Relaxed structures from a DFT study of S substituting for Al at the metastable form of the coincidence interface of IrAl(110) with O-terminated α-quartz SiO2(0001)

They can include metastable forms and reference structures, such as a clean host or a free molecule. Learned potentials proposed many of the starting structures, and made any amorphous part.

A periodic cell (Al62Ir63O72SSi30), relaxed in r2SCAN with the first 38 atoms held:
228
Lattice="0 8.4671 0 -14.9678 0 0 -0.5957 -0.9874 24.3808" pbc="T T T"
Al -13.239 5.797 0.033
Ir -11.657 3.868 0.146
Al -4.309 5.951 0.081
Ir -5.744 3.912 0.221
Ir -14.895 3.961 0.208
Ir -8.651 4.042 0.193
Ir -2.749 4.044 0.239
Ir -8.664 8.09 0.151
Ir -14.698 8.233 0.214
Ir -11.919 8.235 0.2
Ir -2.847 8.153 0.22
Ir -5.692 8.268 0.215
Si -12.256 1.557 21.5
Si -9.775 5.786 21.554
Si -14.774 5.717 21.72
Si -7.332 1.705 21.752
Si -2.222 1.683 21.795
Si -4.748 5.97 21.777
O -13.635 0.93 21.986
O -1.036 4.882 22.315
O -11.019 5.281 22.415
O -5.954 1.797 22.627
O -8.52 5.962 22.594
O -3.39 6.124 22.657
O -8.517 1.455 22.835
O -11.308 1.643 22.833
O -3.344 1.231 22.923
O -0.981 1.627 22.895
O -5.862 5.511 22.922
O -13.757 5.891 22.994
Al -14.227 0.885 23.607
Al -2.142 5.131 23.638
Al -4.931 0.855 23.801
Al -7.631 5.021 23.814
Al -10.921 5.033 24.148
Al -10.831 0.613 24.221
Al -1.972 0.691 24.34
Al -7.91 0.736 24.374
Al -13.246 3.761 2.094
Al -10.247 3.788 2.136
Al -10.274 8.012 2.076
Al -1.273 8.018 2.15
Ir -14.775 1.709 2.208
Ir -11.753 1.668 2.19
Ir -8.785 1.66 2.152
Ir -5.783 1.686 2.215
Ir -2.789 1.675 2.197
Al -7.267 3.799 2.174
Al -4.271 3.779 2.195
Al -1.304 3.811 2.231
Ir -14.751 5.903 2.194
Ir -11.772 5.897 2.162
Ir -8.788 5.914 2.181
Ir -5.789 5.912 2.197
Ir -2.773 5.936 2.241
Al -13.284 8.038 2.217
Al -7.266 8.007 2.167
Al -4.282 8.04 2.225
Al -10.291 1.673 4.234
Al -7.282 1.678 4.245
Al -13.278 5.908 4.244
Al -10.272 5.912 4.232
Al -7.297 5.915 4.245
Al -13.268 1.684 4.258
Al -4.283 1.684 4.276
Al -1.297 1.686 4.263
Ir -14.755 3.79 4.32
Ir -11.777 3.795 4.285
Ir -8.784 3.776 4.274
Ir -5.785 3.797 4.304
Ir -2.795 3.8 4.319
Al -4.287 5.921 4.259
Al -1.279 5.92 4.282
Ir -14.771 8.035 4.318
Ir -11.773 8.007 4.289
Ir -8.79 8.032 4.277
Ir -5.79 8.024 4.306
Ir -2.777 8.032 4.327
Ir -8.789 5.894 6.342
Ir -14.772 1.671 6.404
Ir -11.777 1.662 6.363
Ir -8.79 1.674 6.351
Ir -5.788 1.673 6.372
Ir -2.792 1.69 6.39
Al -13.277 3.787 6.444
Al -10.283 3.783 6.401
Al -7.275 3.788 6.396
Al -4.302 3.792 6.438
Al -1.285 3.791 6.438
Ir -14.764 5.91 6.399
Ir -11.787 5.903 6.375
Ir -5.786 5.908 6.369
Ir -2.793 5.902 6.382
Al -13.278 8.026 6.448
Al -10.296 8.023 6.396
Al -7.293 8.028 6.409
Al -4.273 8.034 6.42
Al -1.297 8.036 6.469
Al -10.271 5.915 8.449
Ir -8.812 8.028 8.425
Al -13.251 1.709 8.504
Al -10.289 1.67 8.495
Al -7.286 1.666 8.48
Al -4.303 1.678 8.526
Ir -14.828 3.776 8.542
Ir -11.734 3.766 8.468
Ir -8.741 3.793 8.474
Ir -5.827 3.801 8.521
Ir -2.805 3.816 8.5
Al -13.298 5.882 8.53
Al -7.297 5.935 8.47
Al -4.298 5.932 8.503
Al -1.298 5.949 8.517
Ir -5.782 8.036 8.456
Ir -2.814 8.034 8.478
Ir -14.746 8.058 8.541
Ir -11.786 8.053 8.515
Al -1.361 1.659 8.572
Ir -8.852 1.554 10.498
Ir -5.792 1.648 10.541
Ir -14.661 1.708 10.537
Ir -11.733 5.754 10.479
Ir -14.815 5.885 10.544
Ir -5.847 5.939 10.486
Ir -8.788 6.012 10.487
Ir -2.79 6.061 10.549
Al -7.29 -0.402 10.647
Ir -2.962 1.556 10.616
Ir -11.803 1.807 10.667
Al -10.106 3.813 10.689
Al -4.245 3.898 10.711
Ir -1.363 3.723 10.845
Ir -7.349 3.74 10.909
Ir -13.219 7.87 10.918
Al -13.43 3.834 11.248
Al -10.407 7.858 11.199
Al -1.272 -0.353 11.337
Al -4.442 7.828 11.348
S -13.341 1.108 12.308
Al -7.254 5.751 12.537
Al -9.971 1.601 12.629
Al -4.562 1.59 12.695
Al -12.804 6.028 12.69
Al -2.26 5.479 12.837
O -0.854 -0.219 13.018
O -10.377 -0.099 13.043
O -13.191 4.298 13.03
O -4.844 -0.146 13.15
O -7.559 4.103 13.109
O -2.758 3.945 13.402
O -6.9 6.791 13.837
O -14.746 2.388 14.008
O -9.553 2.547 13.967
O -12.107 6.673 14.101
O -4.644 2.417 14.17
O -2.223 6.484 14.223
Si -8.476 3.654 14.394
Si -5.883 7.882 14.394
Si -13.833 3.567 14.452
Si -1.326 7.803 14.487
Si -11.111 7.86 14.462
Si -3.634 3.547 14.694
O -6.73 0.697 14.895
O -9.242 4.968 14.934
O -11.884 0.67 15.045
O -14.558 4.862 15.119
O -2.172 0.507 15.224
O -4.495 4.812 15.222
O -12.578 3.16 15.449
O -7.473 3.139 15.544
O -15.081 7.389 15.514
O -9.944 7.414 15.48
O -5.002 7.361 15.633
O -2.705 3.021 15.908
Si -6.963 1.726 16.126
Si -9.468 6.017 16.143
Si -12.078 1.808 16.186
Si -14.595 6.021 16.233
Si -4.533 5.98 16.324
Si -2.168 1.586 16.416
O -10.64 2.024 16.902
O -13.132 6.252 16.879
O -8.084 6.256 16.936
O -5.611 1.967 16.97
O -3.116 6.221 17.033
O -8.112 1.154 17.109
O -0.722 1.797 17.079
O -10.602 5.478 17.155
O -13.126 1.277 17.308
O -0.619 5.554 17.437
O -5.586 5.572 17.481
O -3.187 1.076 17.583
Si -9.509 1.403 17.876
Si -12.016 5.705 17.904
Si -14.515 1.453 18.113
Si -7.071 5.716 18.067
Si -2.052 5.757 18.137
Si -4.638 1.469 18.151
O -9.943 -0.033 18.476
O -12.454 4.293 18.552
O -7.537 4.272 18.607
O -14.895 0.109 18.945
O -5.29 0.176 18.86
O -2.557 4.406 18.881
O -9.308 2.423 19.117
O -11.864 6.785 19.097
O -14.391 2.655 19.192
O -4.502 2.643 19.262
O -7.053 6.743 19.325
O -1.958 6.905 19.268
Si -10.856 -0.578 19.693
Si -8.476 3.637 19.752
Si -13.341 3.734 19.779
Si -6.201 -0.528 19.975
Si -0.971 -0.525 19.999
Si -3.56 3.748 19.95
O -11.644 0.668 20.314
O -9.456 4.754 20.351
O -14.138 4.952 20.462
O -4.531 4.847 20.649
O -7.215 0.506 20.679
O -1.938 0.609 20.655
O -12.413 3.049 20.903
O -9.979 7.238 20.875
O -7.55 3.097 20.973
O -2.679 3.054 21.129
O -5.203 7.363 21.128
O -15.191 7.19 21.211

A periodic cell (Al63Ir63O72Si30), relaxed in r2SCAN with the first 38 atoms held:
228
Lattice="0 8.4671 0 -14.9678 0 0 -0.5957 -0.9874 24.3808" pbc="T T T"
Al -13.239 5.797 0.033
Ir -11.657 3.868 0.146
Al -4.309 5.951 0.081
Ir -5.744 3.912 0.221
Ir -14.895 3.961 0.208
Ir -8.651 4.042 0.193
Ir -2.749 4.044 0.239
Ir -8.664 8.09 0.151
Ir -14.698 8.233 0.214
Ir -11.919 8.235 0.2
Ir -2.847 8.153 0.22
Ir -5.692 8.268 0.215
Si -12.256 1.557 21.5
Si -9.775 5.786 21.554
Si -14.774 5.717 21.72
Si -7.332 1.705 21.752
Si -2.222 1.683 21.795
Si -4.748 5.97 21.777
O -13.635 0.93 21.986
O -1.036 4.882 22.315
O -11.019 5.281 22.415
O -5.954 1.797 22.627
O -8.52 5.962 22.594
O -3.39 6.124 22.657
O -8.517 1.455 22.835
O -11.308 1.643 22.833
O -3.344 1.231 22.923
O -0.981 1.627 22.895
O -5.862 5.511 22.922
O -13.757 5.891 22.994
Al -14.227 0.885 23.607
Al -2.142 5.131 23.638
Al -4.931 0.855 23.801
Al -7.631 5.021 23.814
Al -10.921 5.033 24.148
Al -10.831 0.613 24.221
Al -1.972 0.691 24.34
Al -7.91 0.736 24.374
Al -13.246 3.762 2.091
Al -10.248 3.789 2.135
Al -10.274 8.014 2.076
Al -1.276 8.02 2.149
Ir -14.778 1.712 2.202
Ir -11.753 1.67 2.183
Ir -8.785 1.661 2.153
Ir -5.786 1.686 2.216
Ir -2.793 1.678 2.193
Al -7.269 3.8 2.174
Al -4.275 3.78 2.196
Al -1.307 3.813 2.229
Ir -14.754 5.907 2.186
Ir -11.772 5.901 2.156
Ir -8.789 5.916 2.18
Ir -5.79 5.914 2.196
Ir -2.776 5.938 2.24
Al -13.285 8.041 2.215
Al -7.267 8.009 2.169
Al -4.284 8.041 2.226
Al -10.294 1.677 4.232
Al -13.28 5.913 4.236
Al -10.275 5.915 4.23
Al -7.301 5.918 4.245
Al -13.267 1.689 4.251
Al -7.287 1.68 4.251
Al -4.287 1.686 4.274
Al -1.299 1.69 4.258
Ir -14.757 3.794 4.307
Ir -11.778 3.799 4.271
Ir -8.786 3.779 4.273
Ir -5.789 3.799 4.303
Ir -2.798 3.802 4.314
Al -4.29 5.924 4.261
Al -1.28 5.925 4.277
Ir -14.773 8.042 4.308
Ir -11.774 8.014 4.281
Ir -8.793 8.035 4.278
Ir -5.794 8.026 4.307
Ir -2.78 8.036 4.325
Ir -8.793 5.898 6.343
Ir -14.772 1.678 6.393
Ir -11.781 1.675 6.355
Ir -8.801 1.681 6.358
Ir -5.791 1.676 6.373
Ir -2.796 1.694 6.384
Al -13.28 3.795 6.428
Al -10.295 3.788 6.398
Al -7.284 3.791 6.395
Al -4.309 3.796 6.429
Al -1.28 3.799 6.427
Ir -14.766 5.917 6.38
Ir -11.788 5.904 6.355
Ir -5.796 5.912 6.369
Ir -2.794 5.906 6.379
Al -13.281 8.031 6.435
Al -10.301 8.03 6.395
Al -7.3 8.033 6.413
Al -4.275 8.038 6.419
Al -1.294 8.038 6.467
Al -10.284 5.925 8.444
Ir -8.816 8.041 8.43
Al -13.24 1.698 8.499
Al -10.33 1.671 8.533
Al -7.298 1.673 8.472
Al -4.297 1.68 8.533
Al -1.342 1.662 8.537
Ir -14.813 3.805 8.518
Ir -11.755 3.792 8.461
Ir -8.76 3.803 8.474
Ir -5.838 3.808 8.512
Ir -2.805 3.819 8.48
Al -13.307 5.903 8.521
Al -7.314 5.941 8.483
Al -4.304 5.935 8.482
Al -1.284 5.954 8.529
Ir -14.74 8.044 8.526
Ir -11.785 8.034 8.47
Ir -5.786 8.041 8.455
Ir -2.814 8.038 8.477
Ir -8.846 1.578 10.503
Ir -14.732 1.742 10.471
Ir -5.805 1.663 10.528
Ir -11.768 5.819 10.465
Ir -8.822 6.045 10.5
Ir -5.839 5.95 10.482
Ir -2.817 6.062 10.527
Al -7.295 -0.392 10.646
Ir -2.922 1.561 10.615
Ir -11.775 1.766 10.637
Ir -14.781 5.894 10.572
Al -10.16 3.843 10.668
Al -4.256 3.878 10.67
Ir -1.365 3.753 10.808
Ir -7.369 3.766 10.882
Ir -13.269 -0.439 11.036
Al -1.195 -0.382 11.243
Al -13.337 3.783 11.222
Al -10.531 7.893 11.232
Al -4.434 7.853 11.321
Al -7.239 5.754 12.528
Al -10.084 1.64 12.611
Al -4.55 1.613 12.649
Al -12.848 6.117 12.652
Al -14.278 1.015 12.78
Al -2.139 5.389 12.754
O -13.154 4.328 13.047
O -10.348 -0.089 13.073
O -4.819 -0.123 13.133
O -0.745 -0.03 13.118
O -7.558 4.109 13.106
O -2.478 3.929 13.573
O -6.868 6.79 13.833
O -9.576 2.565 13.943
O -14.295 2.189 14.032
O -2.199 6.553 14.027
O -4.552 2.471 14.105
O -12.096 6.654 14.105
Si -5.849 -0.58 14.371
Si -8.481 3.649 14.378
Si -13.61 3.567 14.458
Si -11.101 7.848 14.458
Si -1.319 7.774 14.523
Si -3.535 3.547 14.714
O -6.684 0.705 14.884
O -9.231 4.972 14.933
O -11.91 0.659 15.032
O -14.563 4.655 15.182
O -4.413 4.817 15.209
O -2.127 0.454 15.308
O -7.488 3.117 15.537
O -12.404 3.194 15.488
O -15.057 7.242 15.457
O -9.958 7.416 15.511
O -4.957 7.362 15.606
O -2.722 2.962 15.989
Si -6.925 1.724 16.118
Si -9.449 6.015 16.143
Si -11.997 1.787 16.199
Si -14.578 5.893 16.232
Si -4.502 5.983 16.306
Si -2.163 1.546 16.498
O -13.114 6.159 16.846
O -10.553 1.95 16.887
O -5.554 1.973 16.938
O -8.058 6.256 16.924
O -3.077 6.231 17.01
O -8.028 1.129 17.143
O -0.686 1.766 17.087
O -10.566 5.46 17.17
O -13.086 1.308 17.305
O -0.612 5.496 17.439
O -5.56 5.577 17.459
O -3.166 1.028 17.661
Si -9.432 1.373 17.896
Si -11.984 5.69 17.902
Si -14.471 1.458 18.13
Si -7.046 5.716 18.055
Si -2.04 5.755 18.139
Si -4.635 1.469 18.161
O -9.878 -0.048 18.512
O -12.407 4.292 18.585
O -7.508 4.273 18.602
O -5.315 0.189 18.858
O -2.566 4.421 18.889
O -14.844 0.117 18.964
O -11.867 6.824 19.045
O -9.28 2.431 19.108
O -14.368 2.674 19.185
O -1.916 6.923 19.239
O -4.506 2.654 19.256
O -7.039 6.736 19.317
Si -10.852 -0.569 19.691
Si -8.454 3.648 19.749
Si -13.322 3.747 19.795
Si -6.208 -0.529 19.979
Si -0.945 -0.512 20.003
Si -3.566 3.753 19.956
O -11.645 0.685 20.294
O -9.44 4.764 20.342
O -14.134 4.966 20.453
O -1.921 0.619 20.645
O -4.538 4.849 20.647
O -7.225 0.5 20.682
O -12.413 3.057 20.924
O -10.007 7.236 20.884
O -7.537 3.099 20.97
O -2.68 3.052 21.124
O -5.198 7.364 21.122
O -15.188 7.193 21.216

A periodic cell (Al63Ir63O72Si30), relaxed in r2SCAN with the first 38 atoms held:
228
Lattice="0 8.4671 0 -14.9678 0 0 -0.5957 -0.9874 24.3808" pbc="T T T"
Al -13.239 5.797 0.033
Ir -11.657 3.868 0.146
Al -4.309 5.951 0.081
Ir -5.744 3.912 0.221
Ir -14.895 3.961 0.208
Ir -8.651 4.042 0.193
Ir -2.749 4.044 0.239
Ir -8.664 8.09 0.151
Ir -14.698 8.233 0.214
Ir -11.919 8.235 0.2
Ir -2.847 8.153 0.22
Ir -5.692 8.268 0.215
Si -12.256 1.557 21.5
Si -9.775 5.786 21.554
Si -14.774 5.717 21.72
Si -7.332 1.705 21.752
Si -2.222 1.683 21.795
Si -4.748 5.97 21.777
O -13.635 0.93 21.986
O -1.036 4.882 22.315
O -11.019 5.281 22.415
O -5.954 1.797 22.627
O -8.52 5.962 22.594
O -3.39 6.124 22.657
O -8.517 1.455 22.835
O -11.308 1.643 22.833
O -3.344 1.231 22.923
O -0.981 1.627 22.895
O -5.862 5.511 22.922
O -13.757 5.891 22.994
Al -14.227 0.885 23.607
Al -2.142 5.131 23.638
Al -4.931 0.855 23.801
Al -7.631 5.021 23.814
Al -10.921 5.033 24.148
Al -10.831 0.613 24.221
Al -1.972 0.691 24.34
Al -7.91 0.736 24.374
Ir -8.787 1.673 2.149
Al -13.245 3.773 2.094
Al -10.249 3.801 2.136
Al -10.275 8.025 2.076
Al -1.272 8.031 2.15
Ir -14.775 1.723 2.2
Ir -11.754 1.68 2.183
Ir -5.784 1.697 2.209
Ir -2.789 1.688 2.189
Al -7.27 3.812 2.172
Al -4.271 3.792 2.194
Al -1.302 3.825 2.23
Ir -14.751 5.916 2.186
Ir -11.772 5.91 2.157
Ir -8.791 5.926 2.178
Ir -5.789 5.924 2.191
Ir -2.772 5.947 2.238
Al -7.268 8.02 2.167
Al -13.285 8.052 2.216
Al -4.28 8.052 2.224
Al -10.299 1.696 4.232
Al -7.286 1.697 4.24
Al -13.282 5.931 4.241
Al -10.279 5.933 4.232
Al -7.298 5.936 4.236
Al -13.266 1.706 4.252
Al -4.283 1.701 4.263
Al -1.292 1.704 4.258
Ir -14.753 3.811 4.31
Ir -11.779 3.817 4.277
Ir -8.787 3.797 4.27
Ir -5.787 3.816 4.293
Ir -2.793 3.818 4.313
Al -4.285 5.94 4.256
Al -1.272 5.942 4.282
Ir -11.775 8.032 4.282
Ir -5.79 8.042 4.299
Ir -14.77 8.059 4.308
Ir -8.795 8.053 4.272
Ir -2.776 8.051 4.319
Ir -8.798 1.703 6.344
Ir -8.784 5.925 6.329
Ir -14.765 1.695 6.389
Ir -11.785 1.701 6.359
Ir -5.786 1.697 6.357
Ir -2.798 1.708 6.37
Al -13.275 3.823 6.448
Al -10.298 3.815 6.403
Al -7.283 3.815 6.383
Al -4.309 3.819 6.414
Al -1.271 3.822 6.425
Ir -14.76 5.945 6.389
Ir -11.795 5.934 6.361
Ir -5.79 5.934 6.358
Ir -2.789 5.93 6.378
Al -10.307 8.056 6.395
Al -7.297 8.056 6.398
Al -4.27 8.056 6.414
Al -13.283 8.055 6.452
Al -1.293 8.057 6.471
Al -7.292 1.702 8.442
Al -10.261 5.965 8.393
Ir -8.806 8.07 8.423
Ir -5.787 8.071 8.439
Al -10.296 1.706 8.501
Al -4.299 1.708 8.528
Al -1.356 1.693 8.507
Ir -14.812 3.832 8.489
Ir -11.728 3.832 8.48
Ir -8.743 3.839 8.465
Ir -5.837 3.837 8.495
Ir -2.82 3.823 8.452
Al -7.297 5.97 8.474
Al -4.292 5.956 8.476
Al -1.307 5.98 8.535
Ir -14.75 8.082 8.528
Ir -11.794 8.091 8.484
Ir -2.829 8.074 8.493
Al -13.246 1.764 8.55
Al -13.327 5.918 8.603
Ir -11.628 5.952 10.432
Ir -8.799 1.632 10.487
Ir -14.825 1.722 10.485
Ir -5.812 1.688 10.508
Ir -5.816 5.994 10.473
Ir -8.802 6.061 10.481
Al -7.294 -0.366 10.629
Ir -11.707 1.728 10.646
Al -4.286 3.894 10.641
Ir -14.951 5.992 10.631
Ir -2.856 6.057 10.55
Ir -2.9 1.6 10.659
Al -10.188 3.863 10.655
Ir -1.348 3.815 10.811
Ir -7.343 3.814 10.866
Ir -13.299 7.969 11.006
Al -10.413 7.991 11.188
Al -1.186 -0.308 11.338
Al -4.415 7.897 11.303
Al -13.373 1.556 12.445
Al -7.246 5.805 12.5
Al -10.043 1.71 12.605
Al -4.573 1.653 12.605
Al -12.734 6.016 12.608
Al -1.832 5.249 12.741
Al -1.122 2.266 12.771
O -4.808 -0.075 13.129
O -10.25 -0.036 13.055
O -7.531 4.167 13.112
O -1.125 0.359 13.181
O -12.98 4.394 13.192
O -14.42 2.373 13.757
O -2.078 3.681 13.761
O -6.9 6.863 13.798
O -2 6.483 13.948
O -9.537 2.61 13.958
O -4.427 2.556 14.034
O -12.053 6.735 14.029
Si -5.854 -0.54 14.342
Si -11.062 -0.562 14.4
Si -8.453 3.708 14.38
Si -13.648 3.701 14.451
Si -1.353 7.835 14.5
Si -3.388 3.499 14.776
O -11.913 0.736 14.922
O -6.643 0.766 14.876
O -9.216 5.027 14.93
O -4.139 4.874 15.145
O -14.671 4.722 15.173
O -15.02 7.36 15.384
O -2.257 0.311 15.456
O -7.447 3.177 15.538
O -9.976 7.481 15.52
O -12.622 3.124 15.565
O -4.971 7.34 15.557
Si -6.921 1.767 16.117
O -2.757 2.856 16.106
Si -9.475 6.066 16.135
Si -12.051 1.747 16.195
Si -14.619 5.995 16.189
Si -4.492 5.983 16.269
Si -2.2 1.433 16.615
O -13.151 6.186 16.816
O -10.606 1.95 16.869
O -5.545 1.978 16.946
O -8.103 6.302 16.951
O -8.058 1.173 17.105
O -0.684 1.663 17.085
O -10.612 5.484 17.125
O -3.165 6.309 17.109
O -13.087 1.168 17.303
O -5.625 5.476 17.302
O -0.675 5.623 17.387
O -3.183 0.99 17.808
Si -9.463 1.387 17.87
Si -12.019 5.715 17.875
Si -7.058 5.691 18.012
Si -14.457 1.393 18.136
Si -4.672 1.481 18.208
Si -2.075 5.79 18.163
O -9.889 -0.038 18.49
O -12.432 4.318 18.565
O -7.536 4.255 18.564
O -5.386 0.216 18.875
O -2.561 4.413 18.866
O -14.843 0.077 18.993
O -11.887 6.845 19.021
O -9.314 2.439 19.086
O -14.347 2.653 19.137
O -4.54 2.685 19.275
O -6.978 6.682 19.295
O -1.932 6.901 19.312
Si -10.858 -0.565 19.675
Si -8.467 3.64 19.731
Si -13.33 3.744 19.777
Si -6.231 -0.549 19.997
Si -0.95 -0.523 20.038
Si -3.56 3.761 19.953
O -11.643 0.685 20.293
O -9.434 4.758 20.346
O -14.159 4.953 20.441
O -1.922 0.62 20.649
O -4.523 4.869 20.633
O -7.259 0.461 20.713
O -12.421 3.052 20.904
O -7.53 3.076 20.93
O -10.008 7.224 20.856
O -2.673 3.05 21.11
O -5.198 7.367 21.127
O -15.177 7.201 21.247

A slab (Al62Ir63O72SSi30), relaxed in r2SCAN with the first 38 atoms held:
228
Lattice="0 8.4671 0 -14.9678 0 0 0 0 36.99" pbc="T T F"
Si -12.256 1.557 15.006
Si -9.775 5.786 15.06
Si -14.774 5.717 15.226
Si -7.332 1.705 15.258
Si -2.222 1.683 15.301
Si -4.748 5.97 15.283
O -13.635 0.93 15.491
O -1.036 4.882 15.821
O -11.019 5.281 15.92
O -5.954 1.797 16.132
O -8.52 5.962 16.1
O -3.39 6.124 16.163
O -8.517 1.455 16.341
O -11.308 1.643 16.339
O -3.344 1.231 16.429
O -0.981 1.627 16.401
O -5.862 5.511 16.428
O -13.757 5.891 16.5
Al -14.227 0.885 17.113
Al -2.142 5.131 17.144
Al -4.931 0.855 17.307
Al -7.631 5.021 17.32
Al -10.831 0.613 17.726
Al -10.921 5.033 17.654
Al -1.972 0.691 17.846
Al -7.91 0.736 17.88
Al -13.835 4.81 17.919
Ir -12.252 2.88 18.032
Al -4.904 4.964 17.968
Ir -9.26 7.102 18.038
Ir -6.34 2.924 18.108
Ir -0.523 2.973 18.095
Ir -9.247 3.054 18.079
Ir -3.344 3.057 18.126
Ir -12.515 7.248 18.087
Ir -3.443 7.165 18.106
Ir -0.326 7.245 18.101
Ir -6.288 7.28 18.102
O -8.824 2.952 6.514
O -11.393 7.229 6.542
O -6.108 7.231 6.509
O -13.981 2.894 6.646
O -3.602 3.053 6.63
O -1.385 7.303 6.621
O -4.644 2.229 7.549
O -7.115 6.484 7.527
O -12.215 6.389 7.65
O -2.3 6.432 7.624
O -9.7 2.217 7.655
O -14.852 2.112 7.756
Si -8.729 3.464 8.045
Si -11.306 7.662 8.098
Si -6.169 7.697 8.055
Si -13.902 3.36 8.193
Si -3.754 3.427 8.195
Si -1.388 7.65 8.2
O -6.808 0.617 8.503
O -9.348 4.85 8.517
O -12.015 0.507 8.654
O -14.563 4.719 8.698
O -4.458 4.769 8.688
O -2.092 0.486 8.786
O -7.457 3.13 8.982
O -9.996 7.36 8.994
O -12.627 3.032 9.121
O -5.003 7.326 9.108
O -0.151 7.268 9.161
O -2.623 3.03 9.277
Si -6.963 1.739 9.644
Si -9.468 5.98 9.658
Si -12.073 1.658 9.779
Si -14.565 5.891 9.805
Si -4.511 5.943 9.785
Si -2.114 1.631 9.915
O -10.606 1.93 10.395
O -5.558 2.006 10.407
O -13.079 6.163 10.37
O -8.035 6.238 10.37
O -3.054 6.185 10.444
O -0.652 1.862 10.552
O -8.055 1.228 10.716
O -10.539 5.472 10.757
O -13.095 1.181 10.946
O -0.588 5.446 11.017
O -5.549 5.531 10.957
O -3.147 1.181 11.085
Si -9.486 1.391 11.433
Si -11.978 5.676 11.454
Si -7.045 5.704 11.535
Si -4.632 1.498 11.635
Si -2.056 5.717 11.63
Si -14.517 1.444 11.663
O -9.903 8.416 12.018
O -12.435 4.269 12.089
O -7.54 4.273 12.092
O -5.275 0.183 12.31
O -2.622 4.38 12.342
O -0.018 0.106 12.436
O -9.354 2.453 12.641
O -11.879 6.799 12.608
O -14.398 2.65 12.729
O -2.001 6.88 12.746
O -4.549 2.642 12.775
O -7.027 6.759 12.767
Si -10.858 7.891 13.216
Si -13.34 3.73 13.312
Si -8.477 3.651 13.256
Si -6.182 7.949 13.447
Si -3.588 3.736 13.458
Si -1.029 7.919 13.508
O -11.647 0.684 13.802
O -9.444 4.783 13.837
O -14.137 4.961 13.961
O -7.19 0.519 14.16
O -1.987 0.582 14.169
O -4.541 4.838 14.159
O -12.412 3.056 14.43
O -9.993 7.246 14.401
O -7.553 3.096 14.466
O -2.668 3.044 14.601
O -5.19 7.351 14.591
O -0.245 7.178 14.694
Ir -9.37 0.669 20.046
Al -13.835 2.768 19.973
Al -10.834 2.796 20.02
Ir -12.357 4.907 20.043
Al -10.861 7.021 19.957
Al -1.872 7.024 20.027
Ir -12.336 0.678 20.072
Ir -6.378 0.691 20.113
Ir -3.387 0.685 20.084
Ir -0.4 0.718 20.09
Al -7.858 2.805 20.064
Al -4.87 2.783 20.084
Al -1.901 2.817 20.115
Ir -9.372 4.923 20.076
Ir -6.381 4.919 20.096
Ir -3.373 4.941 20.133
Ir -0.378 4.912 20.074
Al -13.871 7.046 20.096
Al -7.858 7.014 20.055
Al -4.877 7.047 20.111
Al -13.843 0.694 22.126
Al -10.871 0.683 22.123
Al -7.874 0.684 22.145
Al -1.894 0.693 22.138
Al -13.863 4.914 22.111
Al -10.847 4.919 22.117
Al -7.887 4.919 22.147
Al -4.876 0.688 22.169
Ir -12.356 2.805 22.16
Ir -9.364 2.782 22.178
Ir -6.374 2.797 22.215
Ir -3.392 2.802 22.213
Ir -0.376 2.794 22.194
Al -4.883 4.922 22.156
Al -1.871 4.923 22.16
Ir -12.349 7.017 22.161
Ir -9.373 7.042 22.178
Ir -6.383 7.028 22.208
Ir -3.372 7.036 22.213
Ir -0.394 7.046 22.183
Ir -12.351 0.677 24.245
Ir -12.357 4.906 24.233
Ir -9.366 0.683 24.281
Ir -6.381 0.669 24.298
Ir -3.384 0.68 24.288
Ir -0.385 0.675 24.27
Al -13.86 2.794 24.293
Al -10.862 2.793 24.277
Al -7.856 2.799 24.307
Al -1.878 2.795 24.29
Ir -9.367 4.907 24.266
Ir -6.38 4.912 24.286
Ir -3.381 4.908 24.278
Ir -0.378 4.914 24.264
Al -13.854 7.031 24.253
Al -10.863 7.034 24.281
Al -7.889 7.029 24.308
Al -4.874 7.03 24.3
Al -1.875 7.033 24.321
Al -4.889 2.796 24.351
Ir -12.344 2.78 26.339
Ir -12.38 7.043 26.331
Al -13.84 0.697 26.357
Al -10.857 0.687 26.426
Al -7.86 0.682 26.419
Al -4.913 0.691 26.414
Al -1.877 0.67 26.4
Ir -9.336 2.82 26.376
Ir -3.355 2.799 26.393
Ir -0.419 2.808 26.399
Al -13.824 4.9 26.36
Al -10.893 4.922 26.35
Al -7.866 4.927 26.431
Al -4.866 4.913 26.402
Al -1.893 4.935 26.379
Ir -9.393 7.042 26.378
Ir -6.372 6.998 26.38
Ir -3.395 7.035 26.365
Ir -0.33 7.023 26.377
Ir -6.386 2.832 26.454
Ir -6.4 0.624 28.429
Ir -3.394 0.581 28.419
Ir -0.343 0.658 28.399
Ir -12.398 4.774 28.414
Ir -0.354 4.939 28.395
Ir -9.421 4.999 28.404
Ir -3.346 5.032 28.43
Ir -9.374 0.589 28.496
Ir -12.349 0.826 28.479
Ir -6.33 4.967 28.489
Al -1.809 7.043 28.542
Al -13.939 2.78 28.599
Al -10.759 2.849 28.559
Al -11.058 6.963 28.553
Al -7.858 7.046 28.602
Al -4.647 2.778 28.651
Al -4.89 7.042 28.676
Ir -7.981 2.732 28.846
Ir -13.751 7.097 28.801
Ir -1.909 2.787 28.854
Al -1.88 0.912 30.314
S -6.295 3.323 30.346
Al -10.881 0.643 30.381
Al -1.858 4.621 30.368
Al -8.136 4.739 30.393
Al -13.808 5.355 30.395
